Relaxed point defects in YScO3 (Ibca)

Each is one defect in a periodic cell, named by the atoms that it adds and removes. Nearby atoms may have rearranged, and its site needn't be the most stable one. Unless it was free, the lattice is the bulk crystal's, which may come from another functional.

One interstitial Ni atom (NiO48Sc16Y16, charge +1, atomic moments summing to 1 μB), loosely relaxed in r2SCAN:
81
Lattice="-10.1873 0 0 0 -10.2126 0 0 0 10.2933" pbc="T T T"
Y -10.164 -7.642 0.331
Y -5.086 -2.52 0.366
O -1.609 -8.943 1.194
O -8.574 -6.348 1.197
O -3.474 -3.797 1.198
O -6.714 -1.259 1.22
O -6.215 -8.662 1.311
O -3.948 -6.566 1.29
O -9.046 -3.567 1.274
O -1.068 -1.536 1.279
O -8.999 -9.105 1.642
O -1.138 -6.101 1.568
O -3.878 -0.975 1.645
O -6.268 -3.998 1.657
Ni -2.855 -9.699 2.501
Sc -2.418 -7.32 2.515
Sc -7.646 -7.648 2.565
Sc -9.755 -5.075 2.556
Sc -4.75 -5.074 2.579
Sc -7.645 -2.58 2.575
Sc -2.487 -2.595 2.585
Sc -5.626 -0.036 2.617
Sc -0.294 -0.047 2.566
O -6.272 -6.227 3.491
O -1.187 -4.027 3.477
O -8.992 -1.126 3.494
O -1.276 -8.686 3.801
O -9.099 -6.654 3.84
O -3.962 -3.565 3.846
O -4.141 -9.525 3.857
O -6.785 -8.963 3.931
O -8.579 -3.886 3.925
O -6.274 -1.606 3.866
O -3.503 -6.387 3.951
O -1.576 -1.275 3.96
Y -5.103 -7.722 4.803
Y -10.169 -2.586 4.795
Y -7.63 -5.454 5.146
Y -2.559 -4.783 5.171
Y -7.646 -0.349 5.171
Y -2.499 -9.95 5.31
Y -0.007 -7.677 5.5
Y -5.087 -2.55 5.513
O -1.59 -6.363 6.343
O -8.584 -8.977 6.361
O -6.209 -6.677 6.428
O -6.687 -3.875 6.356
O -1.114 -3.59 6.427
O -9.06 -1.56 6.441
O -3.495 -1.285 6.411
O -3.951 -8.662 6.495
O -8.998 -6.241 6.784
O -3.904 -4.018 6.806
O -6.274 -1.108 6.812
O -1.149 -9.088 6.86
Sc -4.723 -10.212 7.739
Sc -7.627 -7.665 7.718
Sc -2.542 -7.642 7.728
Sc -5.472 -5.119 7.713
Sc -0.348 -5.121 7.703
Sc -7.614 -2.565 7.721
Sc -2.539 -2.588 7.712
Sc -9.77 -0.006 7.719
O -6.265 -9.108 8.645
O -3.904 -6.211 8.629
O -8.967 -4.017 8.616
O -1.152 -1.133 8.58
O -9.052 -8.674 9.007
O -1.112 -6.624 8.993
O -6.174 -3.564 9.009
O -3.957 -1.546 9.009
O -3.474 -8.961 9.09
O -6.678 -6.364 9.076
O -1.566 -3.848 9.056
O -8.555 -1.248 9.075
Y -5.072 -7.667 9.949
Y -10.149 -2.564 9.9
Y -2.561 -5.369 10.22
Y -2.484 -0.349 10.179
Y -7.623 -9.882 10.283
Y -7.611 -4.784 10.276

One interstitial Ni atom (NiO48Sc16Y16, charge +3, atomic moments summing to 2.9 μB), loosely relaxed in r2SCAN:
81
Lattice="-10.1873 0 0 0 -10.2126 0 0 0 10.2933" pbc="T T T"
Y -5.119 -2.542 0.334
Y -10.186 -7.639 0.353
O -8.614 -6.343 1.199
O -3.521 -3.844 1.177
O -6.693 -1.237 1.231
O -1.806 -8.981 1.284
O -6.213 -8.654 1.29
O -3.97 -6.613 1.313
O -9.078 -3.547 1.308
O -1.113 -1.365 1.337
O -8.961 -9.077 1.605
O -1.198 -6.192 1.655
O -6.292 -3.996 1.661
O -3.862 -1.02 1.658
Sc -5.611 -10.211 2.575
Ni -2.565 -10.208 2.571
Sc -7.607 -7.607 2.561
Sc -2.537 -7.426 2.575
Sc -9.779 -5.104 2.573
Sc -4.776 -5.106 2.575
Sc -2.541 -2.781 2.577
Sc -7.605 -2.604 2.587
Sc -0.049 0 2.574
O -3.866 -9.195 3.491
O -6.293 -6.214 3.488
O -1.2 -4.018 3.495
O -8.96 -1.132 3.543
O -1.124 -8.83 3.801
O -9.079 -6.662 3.841
O -3.966 -3.592 3.837
O -6.694 -8.972 3.918
O -8.614 -3.866 3.948
O -6.211 -1.556 3.859
O -1.793 -1.221 3.857
O -3.522 -6.362 3.972
Y -5.117 -7.667 4.812
Y -10.185 -2.571 4.794
Y -7.648 -5.43 5.165
Y -2.562 -4.805 5.198
Y -7.601 -0.334 5.202
Y -2.498 -9.866 5.379
Y -10.165 -7.667 5.512
Y -5.088 -2.558 5.52
O -8.57 -8.964 6.364
O -3.986 -8.674 6.442
O -6.21 -6.65 6.428
O -1.584 -6.368 6.351
O -6.689 -3.863 6.365
O -1.117 -3.575 6.429
O -9.065 -1.549 6.423
O -3.475 -1.268 6.379
O -9.003 -6.223 6.803
O -3.902 -4.011 6.809
O -6.269 -1.118 6.82
O -1.149 -9.072 6.877
Sc -7.637 -7.642 7.725
Sc -2.544 -7.602 7.736
Sc -5.481 -5.106 7.721
Sc -0.354 -5.105 7.721
Sc -7.639 -2.566 7.72
Sc -2.543 -2.608 7.704
Sc -9.757 0.001 7.72
Sc -4.754 0 7.721
O -6.268 -9.092 8.621
O -3.9 -6.199 8.632
O -9.003 -3.989 8.637
O -1.149 -1.141 8.562
O -9.065 -8.662 9.019
O -1.118 -6.634 9.013
O -6.209 -3.56 9.012
O -3.985 -1.535 8.999
O -3.477 -8.943 9.059
O -6.69 -6.345 9.08
O -1.585 -3.843 9.091
O -8.573 -1.245 9.078
Y -5.087 -7.651 9.922
Y -10.164 -2.546 9.932
Y -2.499 -0.343 10.06
Y -7.6 -9.878 10.24
Y -2.563 -5.405 10.246
Y -7.648 -4.775 10.277

One interstitial Co atom (CoO48Sc16Y16, charge +3, atomic moments summing to 1.9 μB), loosely relaxed in r2SCAN:
81
Lattice="-10.1873 0 0 0 -10.2126 0 0 0 10.2933" pbc="T T T"
Y -10.186 -7.652 0.343
Y -5.103 -2.547 0.325
O -1.776 -8.976 1.247
O -8.607 -6.357 1.193
O -3.497 -3.814 1.166
O -6.649 -1.235 1.226
O -6.208 -8.655 1.289
O -3.979 -6.592 1.287
O -9.047 -3.559 1.289
O -1.047 -1.442 1.273
O -8.961 -9.095 1.602
O -1.196 -6.177 1.63
O -6.277 -3.997 1.648
O -3.758 -0.935 1.735
Sc -2.544 -7.394 2.521
Sc -0.056 -0.084 2.509
Sc -5.598 -10.202 2.589
Sc -7.606 -7.62 2.554
Sc -9.769 -5.1 2.554
Sc -4.768 -5.087 2.572
Sc -2.495 -2.741 2.566
Sc -7.59 -2.611 2.578
Co -2.539 -10.086 2.659
O -3.911 -9.195 3.536
O -6.293 -6.212 3.48
O -1.179 -4.019 3.484
O -8.94 -1.147 3.524
O -1.27 -8.902 3.703
O -9.103 -6.686 3.828
O -3.951 -3.581 3.822
O -1.738 -1.224 3.845
O -6.695 -8.971 3.921
O -3.514 -6.358 3.947
O -8.599 -3.879 3.933
O -6.202 -1.56 3.854
Y -5.11 -7.658 4.81
Y -10.173 -2.574 4.786
Y -7.647 -5.448 5.152
Y -2.558 -4.8 5.176
Y -7.593 -0.342 5.193
Y -2.519 -9.913 5.4
Y -10.172 -7.678 5.502
Y -5.083 -2.579 5.509
O -8.577 -8.975 6.347
O -1.586 -6.379 6.329
O -3.989 -8.689 6.446
O -6.216 -6.662 6.424
O -6.686 -3.882 6.355
O -1.109 -3.586 6.416
O -9.051 -1.561 6.417
O -3.491 -1.293 6.394
O -1.145 -9.088 6.847
O -9.016 -6.255 6.774
O -3.896 -4.027 6.801
O -6.263 -1.133 6.815
Sc -7.638 -7.66 7.717
Sc -2.545 -7.613 7.729
Sc -5.476 -5.12 7.708
Sc -0.35 -5.121 7.709
Sc -7.626 -2.578 7.707
Sc -2.536 -2.62 7.701
Sc -9.751 -0.014 7.711
Sc -4.751 -0.012 7.733
O -1.14 -1.152 8.541
O -6.269 -9.105 8.617
O -3.897 -6.214 8.618
O -8.977 -4.022 8.611
O -9.063 -8.676 9.009
O -1.121 -6.644 9
O -6.186 -3.569 9.012
O -3.964 -1.536 9.019
O -3.471 -8.956 9.053
O -6.684 -6.362 9.066
O -1.572 -3.861 9.063
O -8.554 -1.258 9.068
Y -5.081 -7.664 9.913
Y -10.146 -2.573 9.9
Y -2.461 -0.341 10.082
Y -7.597 -9.886 10.24
Y -2.564 -5.395 10.226
Y -7.632 -4.795 10.268

One interstitial Co atom (CoO48Sc16Y16, charge +1, atomic moments summing to 2 μB), loosely relaxed in r2SCAN:
81
Lattice="-10.1873 0 0 0 -10.2126 0 0 0 10.2933" pbc="T T T"
Y -7.632 -4.777 0
Y -2.557 -0.302 0.008
Y -0.005 -7.65 0.359
Y -5.094 -2.538 0.492
O -1.606 -8.956 1.203
O -8.581 -6.346 1.194
O -3.466 -3.855 1.212
O -6.718 -1.229 1.211
O -6.211 -8.659 1.273
O -3.964 -6.636 1.266
O -9.068 -3.565 1.279
O -1.109 -1.523 1.277
O -9 -9.096 1.647
O -1.188 -6.199 1.641
O -6.287 -4.002 1.678
O -3.889 -1.096 1.699
Sc -5.478 -10.173 2.558
Sc -0.38 -10.195 2.56
Sc -7.643 -7.648 2.558
Sc -2.539 -7.649 2.557
Sc -9.806 -5.113 2.556
Sc -4.702 -5.126 2.559
Sc -2.509 -2.552 2.558
Sc -7.668 -2.538 2.552
O -3.905 -9.101 3.474
O -6.275 -6.205 3.474
O -1.176 -4.007 3.472
O -9.006 -1.093 3.461
O -1.126 -8.672 3.849
O -9.064 -6.637 3.842
O -3.954 -3.575 3.817
O -6.235 -1.506 3.806
O -6.7 -8.951 3.913
O -3.48 -6.345 3.914
O -8.568 -3.849 3.919
O -1.605 -1.248 3.934
Y -5.085 -7.655 4.743
Y -10.172 -2.553 4.727
Y -2.556 -9.891 5.137
Y -7.629 -5.418 5.126
Y -2.532 -4.783 5.118
Y -7.653 -0.303 5.118
Y -5.104 -2.525 5.353
Y -0.004 -7.649 5.494
O -8.597 -8.963 6.347
O -1.59 -6.342 6.346
O -6.649 -3.838 6.348
O -3.964 -8.642 6.411
O -6.23 -6.683 6.41
O -1.059 -3.585 6.4
O -9.091 -1.535 6.413
O -3.516 -1.272 6.39
O -1.191 -9.11 6.79
O -8.985 -6.205 6.789
O -3.9 -3.999 6.762
O -6.292 -1.081 6.763
Sc -2.316 -2.541 7.641
Sc -9.806 -10.18 7.705
Sc -4.743 -10.101 7.684
Sc -7.666 -7.665 7.707
Sc -2.526 -7.653 7.704
Sc -5.494 -5.239 7.701
Sc -0.341 -5.135 7.711
Sc -7.719 -2.539 7.661
Co -4.772 -2.764 8
O -6.295 -9.078 8.61
O -3.902 -6.219 8.602
O -8.973 -3.991 8.617
O -1.181 -1.088 8.635
O -9.077 -8.666 8.989
O -1.107 -6.636 8.986
O -6.2 -3.568 9.025
O -8.578 -1.234 9.048
O -3.478 -8.934 9.065
O -6.695 -6.354 9.064
O -1.546 -3.848 9.051
O -4.11 -1.379 9.088
Y -5.084 -7.659 9.924
Y -10.159 -2.538 9.934
Y -7.637 -9.877 10.279
Y -2.543 -5.41 10.261

One interstitial Co atom (CoO48Sc16Y16, charge -1), loosely relaxed in r2SCAN:
81
Lattice="-10.1873 0 0 0 -10.2126 0 0 0 10.2933" pbc="T T T"
Y -7.644 -9.881 0.005
Y -2.526 -5.453 0.007
Y -5.078 -2.61 0.318
Y -10.172 -7.65 0.383
O -1.565 -8.97 1.201
O -8.569 -6.35 1.226
O -3.504 -3.94 1.207
O -6.685 -1.266 1.181
O -6.3 -8.607 1.289
O -3.961 -6.653 1.299
O -9.07 -3.588 1.27
O -1.038 -1.549 1.258
O -3.802 -1.335 1.452
O -1.155 -6.186 1.645
O -6.288 -4.018 1.637
O -8.993 -9.1 1.669
Co -3.391 -10.209 2.573
Sc -0.39 -10.211 2.576
Sc -7.646 -7.64 2.59
Sc -2.531 -7.641 2.587
Sc -9.8 -5.104 2.573
Sc -4.696 -5.104 2.575
Sc -7.647 -2.572 2.56
Sc -2.528 -2.565 2.558
Sc -5.636 0.001 2.576
O -6.288 -6.19 3.51
O -1.154 -4.024 3.505
O -8.991 -1.109 3.476
O -3.798 -8.871 3.697
O -3.961 -3.555 3.847
O -1.036 -8.661 3.89
O -9.07 -6.62 3.879
O -3.503 -6.267 3.939
O -8.572 -3.861 3.925
O -6.3 -1.605 3.86
O -1.565 -1.24 3.949
O -6.683 -8.944 3.97
Y -5.076 -7.596 4.828
Y -10.173 -2.554 4.764
Y -2.53 -4.754 5.142
Y -7.647 -0.329 5.14
Y -2.502 -9.873 5.209
Y -7.632 -5.414 5.154
Y -10.167 -7.648 5.54
Y -5.058 -2.506 5.472
O -6.669 -3.835 6.337
O -8.56 -8.963 6.379
O -1.598 -6.341 6.36
O -1.089 -3.562 6.442
O -9.055 -1.542 6.429
O -3.465 -1.24 6.374
O -3.97 -8.652 6.485
O -6.217 -6.623 6.47
O -8.979 -6.203 6.827
O -3.9 -3.996 6.797
O -6.271 -1.088 6.792
O -1.155 -9.078 6.863
Sc -7.621 -7.653 7.747
Sc -2.54 -7.649 7.732
Sc -5.453 -5.106 7.721
Sc -0.373 -5.106 7.722
Sc -7.618 -2.553 7.698
Sc -2.538 -2.559 7.706
Sc -9.783 0.001 7.72
Sc -4.705 0.001 7.721
O -6.272 -9.12 8.647
O -3.9 -6.212 8.647
O -8.979 -4.006 8.611
O -1.155 -1.132 8.582
O -9.058 -8.67 9.013
O -1.092 -6.65 8.999
O -6.216 -3.589 8.972
O -3.968 -1.56 8.954
O -3.465 -8.968 9.067
O -6.67 -6.372 9.108
O -1.598 -3.868 9.078
O -8.563 -1.246 9.064
Y -10.166 -2.565 9.903
Y -5.061 -7.705 9.968
Y -2.505 -0.337 10.233
Y -7.637 -4.794 10.286

One interstitial Co atom (CoO48Sc16Y16, charge -3), loosely relaxed in r2SCAN:
81
Lattice="-10.1873 0 0 0 -10.2126 0 0 0 10.2933" pbc="T T T"
Y -2.521 -5.44 0.033
Y -7.761 -9.874 0.069
Y -5.094 -2.588 0.293
Y -0.053 -7.775 0.383
O -8.598 -6.346 1.203
O -3.545 -3.926 1.203
O -6.714 -1.27 1.173
O -1.732 -8.997 1.319
O -6.317 -8.603 1.288
O -3.971 -6.643 1.319
O -9.063 -3.58 1.255
O -1.167 -1.725 1.288
O -3.839 -1.277 1.398
O -6.303 -4.024 1.615
O -1.16 -6.213 1.652
O -9.003 -8.998 1.837
Co -3.4 -10.156 2.533
Sc -7.654 -2.577 2.546
Sc -0.372 -0.074 2.476
Sc -7.664 -7.615 2.581
Sc -9.81 -5.111 2.552
Sc -4.721 -5.104 2.57
Sc -2.591 -2.529 2.557
Sc -5.642 -0.011 2.572
Sc -2.502 -7.629 2.664
O -8.994 -1.138 3.439
O -6.291 -6.173 3.525
O -1.171 -4.041 3.502
O -3.795 -8.862 3.727
O -3.99 -3.576 3.847
O -1.048 -8.64 3.922
O -9.078 -6.595 3.886
O -8.576 -3.866 3.909
O -6.314 -1.61 3.857
O -6.678 -8.935 3.982
O -3.53 -6.26 3.959
O -1.54 -1.249 3.953
Y -5.084 -7.596 4.841
Y -10.177 -2.567 4.762
Y -2.531 -4.767 5.139
Y -7.675 -0.327 5.14
Y -2.48 -9.887 5.204
Y -7.635 -5.399 5.16
Y -5.056 -2.504 5.457
Y -10.151 -7.648 5.555
O -6.643 -3.836 6.311
O -8.544 -8.95 6.387
O -1.598 -6.349 6.368
O -1.08 -3.607 6.429
O -9.039 -1.582 6.391
O -3.457 -1.258 6.36
O -3.963 -8.659 6.492
O -6.186 -6.59 6.464
O -6.252 -1.072 6.747
O -8.971 -6.176 6.82
O -3.895 -4.018 6.778
O -1.15 -9.058 6.892
Sc -2.529 -7.652 7.748
Sc -5.428 -5.102 7.723
Sc -0.361 -5.102 7.743
Sc -2.524 -2.595 7.711
Sc -7.632 -2.543 7.651
Sc -4.702 -0.009 7.723
Sc -7.559 -7.675 7.754
Sc -9.804 -10.14 7.865
O -1.157 -1.252 8.422
O -6.239 -9.13 8.65
O -8.979 -3.982 8.608
O -3.878 -6.216 8.663
O -3.951 -1.571 8.937
O -8.912 -8.466 9.028
O -1.099 -6.656 9.019
O -6.21 -3.596 8.954
O -8.421 -1.235 8.978
O -3.45 -8.982 9.079
O -6.61 -6.36 9.108
O -1.576 -3.879 9.099
Y -10.111 -2.46 9.904
Y -5.053 -7.723 9.992
Y -2.39 -0.353 10.162
Y -7.651 -4.81 10.26

One interstitial Co atom (CoO48Sc16Y16, charge -2, atomic moments summing to 0.7 μB), loosely relaxed in r2SCAN:
81
Lattice="-10.1873 0 0 0 -10.2126 0 0 0 10.2933" pbc="T T T"
Y -7.629 -4.775 0.021
Y -2.519 -0.283 0.012
Y -10.181 -7.637 0.366
Y -5.083 -2.513 0.385
O -1.585 -8.905 1.203
O -6.269 -8.563 1.245
O -8.598 -6.33 1.218
O -3.479 -3.863 1.206
O -6.747 -1.236 1.213
O -3.968 -6.619 1.276
O -9.105 -3.589 1.301
O -1.022 -1.441 1.265
O -8.994 -9.08 1.646
O -1.178 -6.158 1.636
O -3.862 -1.001 1.604
O -6.289 -4.014 1.651
Sc -2.401 -2.566 2.544
Sc -0.33 -10.18 2.601
Sc -5.507 -10.139 2.646
Sc -7.644 -7.636 2.556
Sc -2.543 -7.604 2.579
Sc -9.823 -5.104 2.598
Sc -4.73 -5.113 2.583
Sc -7.673 -2.542 2.582
Co -4.514 -1.966 3.117
O -3.921 -8.917 3.336
O -6.291 -6.209 3.491
O -8.963 -1.069 3.514
O -1.17 -4.045 3.59
O -6.79 -8.935 3.914
O -1.154 -8.659 3.857
O -9.083 -6.643 3.866
O -8.602 -3.876 3.938
O -6.363 -1.766 3.943
O -1.455 -1.226 3.937
O -3.483 -6.325 3.958
O -4.099 -3.68 3.968
Y -5.109 -7.679 4.778
Y -10.146 -2.536 4.821
Y -2.721 -9.982 4.971
Y -7.627 -5.425 5.149
Y -2.565 -4.772 5.202
Y -7.549 -0.336 5.207
Y -0.017 -7.698 5.508
Y -5.048 -2.481 5.672
O -8.57 -8.968 6.37
O -3.883 -8.583 6.414
O -6.206 -6.644 6.445
O -1.569 -6.343 6.364
O -6.707 -3.879 6.406
O -1.093 -3.56 6.475
O -9.032 -1.538 6.466
O -3.375 -1.216 6.491
O -1.171 -9.121 6.817
O -8.993 -6.215 6.805
O -3.88 -3.975 6.904
O -6.28 -1.154 6.975
Sc -9.808 -10.207 7.714
Sc -4.674 -10.159 7.685
Sc -7.633 -7.652 7.714
Sc -2.501 -7.689 7.686
Sc -5.469 -5.1 7.739
Sc -0.355 -5.102 7.73
Sc -7.628 -2.566 7.756
Sc -2.514 -2.526 7.784
O -6.264 -9.074 8.618
O -3.899 -6.203 8.625
O -8.983 -4.01 8.656
O -1.156 -1.094 8.662
O -9.065 -8.658 9
O -1.09 -6.627 9
O -6.195 -3.572 9.037
O -3.955 -1.519 9.041
O -3.468 -8.943 9.066
O -6.698 -6.342 9.083
O -1.556 -3.852 9.116
O -8.573 -1.238 9.097
Y -5.074 -7.646 9.918
Y -10.158 -2.532 9.941
Y -7.626 -9.859 10.292
Y -2.55 -5.424 10.278

One interstitial Co atom (CoO48Sc16Y16, atomic moments summing to 1.1 μB), loosely relaxed in r2SCAN:
81
Lattice="-10.1873 0 0 0 -10.2126 0 0 0 10.2933" pbc="T T T"
Y -2.553 -5.391 0.034
Y -2.528 -0.287 0.003
Y -5.097 -2.537 0.325
Y -0.003 -7.625 0.368
O -1.577 -8.931 1.219
O -8.593 -6.327 1.232
O -6.723 -1.237 1.194
O -6.227 -8.622 1.286
O -3.955 -6.659 1.284
O -3.481 -3.811 1.328
O -9.094 -3.55 1.298
O -1.008 -1.429 1.258
O -6.306 -4.018 1.628
O -3.897 -1.061 1.621
O -8.978 -9.07 1.658
O -1.18 -6.172 1.667
Sc -7.661 -2.547 2.546
Sc -2.246 -2.5 2.52
Sc -5.471 -10.153 2.579
Sc -0.305 -10.146 2.594
Sc -7.64 -7.648 2.582
Sc -2.533 -7.644 2.586
Sc -4.776 -5.185 2.575
Sc -9.8 -5.11 2.59
Co -4.564 -2.336 2.977
O -3.893 -9.077 3.47
O -6.301 -6.249 3.487
O -1.194 -3.995 3.546
O -8.931 -1.092 3.503
O -6.696 -8.949 3.945
O -1.1 -8.65 3.868
O -9.071 -6.626 3.872
O -8.563 -3.855 3.93
O -6.164 -1.528 3.887
O -1.443 -1.202 3.943
O -3.45 -6.396 3.958
O -4.319 -3.878 4.072
Y -5.074 -7.66 4.791
Y -10.133 -2.558 4.824
Y -2.56 -9.915 5.108
Y -7.618 -5.42 5.155
Y -2.585 -4.772 5.183
Y -7.61 -0.306 5.168
Y -0.005 -7.631 5.531
Y -5.08 -2.524 5.663
O -8.578 -8.944 6.356
O -3.96 -8.666 6.437
O -6.194 -6.63 6.445
O -1.609 -6.327 6.38
O -6.722 -3.848 6.401
O -3.447 -1.219 6.415
O -1.112 -3.555 6.46
O -9.055 -1.513 6.452
O -1.19 -9.091 6.799
O -8.993 -6.187 6.82
O -3.884 -3.97 6.911
O -6.285 -1.067 6.863
Sc -9.805 -10.176 7.72
Sc -4.689 -10.176 7.737
Sc -7.634 -7.64 7.72
Sc -2.54 -7.645 7.723
Sc -5.475 -5.1 7.747
Sc -0.381 -5.087 7.734
Sc -7.644 -2.533 7.736
Sc -2.52 -2.526 7.754
O -6.271 -9.08 8.634
O -9 -3.975 8.633
O -1.17 -1.069 8.642
O -3.904 -6.191 8.654
O -9.068 -8.638 9.002
O -1.129 -6.612 9.021
O -6.223 -3.558 9.006
O -3.957 -1.508 9.013
O -3.477 -8.941 9.084
O -6.701 -6.34 9.088
O -1.591 -3.824 9.125
O -8.574 -1.21 9.075
Y -5.087 -7.643 9.923
Y -10.157 -2.514 9.907
Y -7.631 -9.853 10.288
Y -7.655 -4.773 10.289

One interstitial Co atom (CoO48Sc16Y16, charge +4, atomic moments summing to 1 μB), loosely relaxed in r2SCAN:
81
Lattice="-10.1873 0 0 0 -10.2126 0 0 0 10.2933" pbc="T T T"
Y -10.176 -7.62 0.322
Y -5.118 -2.559 0.309
O -8.614 -6.339 1.192
O -3.527 -3.843 1.164
O -6.645 -1.235 1.23
O -1.94 -8.967 1.256
O -6.177 -8.663 1.278
O -3.991 -6.594 1.292
O -9.09 -3.519 1.31
O -1.155 -1.211 1.458
O -8.915 -9.055 1.555
O -1.203 -6.203 1.639
O -6.298 -4.005 1.647
O -3.74 -0.986 1.706
Sc -7.57 -7.603 2.538
Sc -2.588 -7.414 2.526
Sc -9.782 -5.111 2.565
Sc -4.798 -5.112 2.566
Sc -2.587 -2.809 2.602
Sc -7.569 -2.622 2.592
Sc -10.082 -0.006 2.565
Sc -5.56 -0.006 2.565
Co -2.403 -0.005 2.562
O -3.74 -9.241 3.421
O -6.299 -6.22 3.482
O -1.203 -4.021 3.493
O -8.914 -1.169 3.571
O -1.159 -9.007 3.664
O -9.09 -6.704 3.822
O -3.989 -3.628 3.835
O -6.643 -8.99 3.901
O -8.613 -3.885 3.938
O -6.176 -1.561 3.852
O -1.929 -1.255 3.868
O -3.527 -6.38 3.963
Y -5.114 -7.662 4.818
Y -10.173 -2.602 4.806
Y -7.649 -5.441 5.156
Y -2.564 -4.818 5.196
Y -7.562 -0.342 5.212
Y -2.509 -9.9 5.388
Y -10.149 -7.67 5.518
Y -5.083 -2.58 5.524
O -8.559 -8.97 6.344
O -1.578 -6.383 6.329
O -3.99 -8.691 6.417
O -6.207 -6.66 6.414
O -6.694 -3.877 6.358
O -1.118 -3.586 6.428
O -9.054 -1.554 6.419
O -3.48 -1.281 6.393
O -1.137 -9.087 6.845
O -9.012 -6.238 6.783
O -3.892 -4.019 6.813
O -6.262 -1.137 6.828
Sc -7.634 -7.651 7.72
Sc -2.542 -7.604 7.718
Sc -5.483 -5.113 7.71
Sc -0.351 -5.112 7.712
Sc -7.633 -2.572 7.706
Sc -2.541 -2.62 7.7
Sc -9.749 -0.006 7.712
Sc -4.752 -0.007 7.71
O -6.261 -9.088 8.591
O -3.892 -6.205 8.608
O -9.013 -3.986 8.636
O -1.136 -1.141 8.578
O -3.482 -8.944 9.025
O -9.053 -8.67 9.005
O -1.119 -6.639 8.992
O -6.205 -3.566 9.008
O -3.989 -1.535 9.003
O -6.693 -6.344 9.067
O -1.578 -3.84 9.091
O -8.561 -1.253 9.079
Y -5.084 -7.646 9.897
Y -10.146 -2.557 9.907
Y -2.51 -0.324 10.032
Y -7.559 -9.884 10.209
Y -2.561 -5.407 10.227
Y -7.653 -4.778 10.266
